Relaxed structures: Si0.53125Ge0.46875/Si0.96875Ge0.03125 on Si(001)

Each layer is strained to the substrate's lattice, and an alloy is one quasirandom cell.

A superlattice of the two layers (Ge22Si74), relaxed in r2SCAN:
96
Lattice="7.682 0 0 0 7.682 0 0 0 33.1128" pbc="T T T"
Ge 0.023 0.005 0.702
Ge 0.022 3.835 0.703
Si 3.818 3.846 0.695
Si 3.818 7.676 0.706
Si 1.95 3.841 2.101
Ge 5.728 3.841 2.116
Si 1.945 7.681 2.109
Ge 5.735 7.681 2.125
Si 1.955 1.924 3.459
Si 5.728 1.924 3.52
Si 1.912 5.756 3.459
Si 5.773 5.756 3.52
Si 0.018 5.735 4.848
Ge 0.016 1.946 4.856
Si 3.824 1.921 4.881
Ge 3.825 5.761 4.891
Si 3.811 0.03 6.265
Si 3.812 3.812 6.265
Si 0.031 3.87 6.263
Ge 0.031 7.65 6.265
Si 1.926 3.841 7.641
Ge 5.758 3.841 7.64
Si 1.95 0.001 7.664
Ge 5.73 0.001 7.666
Ge 1.904 1.926 9.056
Ge 5.78 1.927 9.118
Ge 1.964 5.757 9.055
Ge 5.716 5.756 9.117
Si 0.02 1.922 10.492
Ge 3.822 1.927 10.547
Ge 0.017 5.762 10.491
Si 3.82 5.755 10.544
Ge 0.035 0.031 11.917
Ge 0.035 3.811 11.918
Si 3.808 3.87 11.928
Si 3.809 7.653 11.918
Si 1.948 -0.001 13.333
Ge 5.735 -0.001 13.322
Si 1.945 3.842 13.337
Ge 5.737 3.842 13.324
Si 1.96 1.92 14.689
Si 5.724 1.921 14.722
Si 1.901 5.762 14.69
Si 5.785 5.761 14.723
Ge 0.007 1.921 16.072
Si 3.836 1.921 16.102
Si 0.008 5.762 16.084
Ge 3.837 5.761 16.091
Si 3.84 0.021 17.476
Si 3.837 3.82 17.48
Si 0.005 3.862 17.466
Si 0.003 7.661 17.463
Si 1.918 0 18.823
Si 5.765 0 18.826
Si 1.918 3.841 18.833
Si 5.765 3.841 18.826
Si 1.914 1.915 20.185
Si 5.769 1.921 20.188
Si 1.924 5.767 20.185
Si 5.759 5.762 20.188
Si 3.838 1.916 21.54
Si 0.003 5.766 21.543
Si 3.838 5.766 21.548
Si 0.003 1.916 21.551
Si 3.841 0.002 22.913
Si 0.024 3.843 22.892
Si 3.817 3.84 22.891
Si 0 7.68 22.914
Si 1.92 0 24.274
Si 5.762 0 24.275
Si 1.92 3.841 24.272
Ge 5.762 3.841 24.274
Si 1.919 1.92 25.634
Si 1.919 5.762 25.634
Si 5.763 1.896 25.655
Si 5.762 5.786 25.655
Si 0.003 1.917 27.005
Si 3.838 1.916 26.999
Si 0.003 5.765 27.005
Si 3.838 5.766 26.998
Si 0.003 0.001 28.369
Si 3.843 3.842 28.351
Si 7.679 3.84 28.362
Si 3.837 7.681 28.36
Si 1.925 0 29.722
Si 5.756 0 29.721
Si 1.926 3.841 29.712
Si 5.755 3.841 29.722
Si 1.93 1.922 31.073
Si 5.749 1.919 31.084
Si 1.925 5.76 31.073
Si 5.754 5.762 31.084
Si 0.004 1.921 32.409
Si 0.004 5.76 32.419
Si 3.834 5.763 32.45
Si 3.834 1.918 32.46
